Relaxed structures from a DFT study of gaseous nBuNH2; name: butylamine

They can include metastable forms and fragments. An ion may have rearranged or come apart. Learned potentials proposed many of the starting structures.

The neutral form of the molecule with SMILES CCCCN (4 C, 11 H and 1 N atoms, singlet), relaxed in ωB97X-D3(BJ):
16
pbc="F F F"
C 2.343 -0.058 0.227
C 0.939 -0.649 0.343
C -0.157 0.304 -0.136
C -1.566 -0.285 -0.021
N -2.658 0.581 -0.464
H 2.58 0.201 -0.819
H 2.437 0.864 0.824
H 3.111 -0.765 0.578
H 0.882 -1.587 -0.237
H 0.741 -0.93 1.393
H 0.032 0.585 -1.189
H -0.11 1.244 0.445
H -1.62 -1.223 -0.601
H -1.761 -0.567 1.028
H -2.662 1.445 0.067
H -2.531 0.84 -1.437

The cation of the molecule with SMILES CCCCN (4 C, 11 H and 1 N atoms, charge +1, doublet), relaxed in ωB97X-D3(BJ):
16
pbc="F F F"
C -1.302 -0.999 -0.455
C -1.239 0.282 0.364
C -0.017 1.154 0.076
C 1.313 0.469 0.496
N 1.642 -0.636 -0.324
H -0.474 -1.695 -0.207
H -1.275 -0.797 -1.538
H -2.223 -1.564 -0.245
H -1.291 0.056 1.443
H -2.126 0.901 0.143
H 0.039 1.424 -0.992
H -0.059 2.098 0.641
H 1.332 0.161 1.55
H 2.116 1.228 0.331
H 1.948 -1.529 0.058
H 1.618 -0.553 -1.34

The neutral form of the molecule with SMILES CCCC[NH] (4 C, 10 H and 1 N atoms, doublet), relaxed in ωB97X-D3(BJ):
15
pbc="F F F"
C 1.949 -0.193 0.959
C 0.763 0.416 0.213
C -0.291 -0.62 -0.178
C -1.5 -0.006 -0.877
N -2.247 0.868 -0.007
H 1.622 -0.68 1.892
H 2.457 -0.957 0.347
H 2.695 0.573 1.226
H 1.12 0.93 -0.698
H 0.284 1.19 0.836
H -0.642 -1.15 0.724
H 0.161 -1.382 -0.838
H -2.176 -0.802 -1.256
H -1.18 0.551 -1.785
H -3.017 1.261 -0.559

The cation of the molecule with SMILES CCCC[NH] (4 C, 10 H and 1 N atoms, charge +1, singlet), relaxed in ωB97X-D3(BJ):
15
pbc="F F F"
C 1.354 -0.088 1.682
C 0.46 0.407 0.545
C -0.2 -0.75 -0.203
C -1.089 -0.398 -1.325
N -1.329 0.809 -1.694
H 0.775 -0.664 2.421
H 2.162 -0.732 1.301
H 1.818 0.759 2.206
H 1.065 1.005 -0.16
H -0.319 1.073 0.957
H -0.806 -1.388 0.471
H 0.546 -1.455 -0.62
H -1.589 -1.193 -1.896
H -0.902 1.597 -1.213
H -1.947 1.019 -2.472

The anion of the molecule with SMILES CCCC[NH] (4 C, 10 H and 1 N atoms, charge -1, singlet), relaxed in ωB97X-D3(BJ):
15
pbc="F F F"
C 1.541 0.264 -0.798
C 0.92 0.422 0.59
C -0.22 -0.563 0.866
C -1.397 -0.426 -0.119
N -1.834 0.937 -0.187
H 1.916 -0.763 -0.965
H 0.782 0.484 -1.566
H 2.387 0.96 -0.945
H 0.494 1.434 0.671
H 1.706 0.313 1.365
H -0.603 -0.369 1.886
H 0.17 -1.603 0.853
H -2.164 -1.177 0.233
H -1.038 -0.879 -1.095
H -2.66 0.966 -0.787

The neutral form of the molecule with SMILES CCC[CH]N (4 C, 10 H and 1 N atoms, doublet), relaxed in ωB97X-D3(BJ):
15
pbc="F F F"
C 0.976 -1.466 0.536
C 1.123 0.031 0.271
C -0.147 0.839 0.614
C -1.366 0.469 -0.173
N -1.336 0.693 -1.556
H 0.177 -1.902 -0.085
H 0.723 -1.66 1.592
H 1.909 -2.007 0.31
H 1.968 0.433 0.857
H 1.375 0.193 -0.791
H 0.074 1.914 0.464
H -0.371 0.721 1.688
H -1.987 -0.376 0.141
H -2.214 0.553 -2.034
H -0.904 1.564 -1.836

The anion of the molecule with SMILES CCC[CH]N (4 C, 10 H and 1 N atoms, charge -1, singlet), relaxed in ωB97X-D3(BJ):
15
pbc="F F F"
C -2.088 -0.051 -0.38
C -0.758 -0.426 0.282
C 0.481 -0.152 -0.585
C 1.816 -0.461 0.069
N 2.214 0.61 1.019
H -2.956 -0.269 0.269
H -2.12 1.024 -0.631
H -2.23 -0.608 -1.324
H -0.753 -1.496 0.555
H -0.654 0.13 1.233
H 0.38 -0.747 -1.518
H 0.397 0.935 -0.907
H 2.586 -0.484 -0.732
H 1.803 0.454 1.93
H 1.881 1.541 0.72
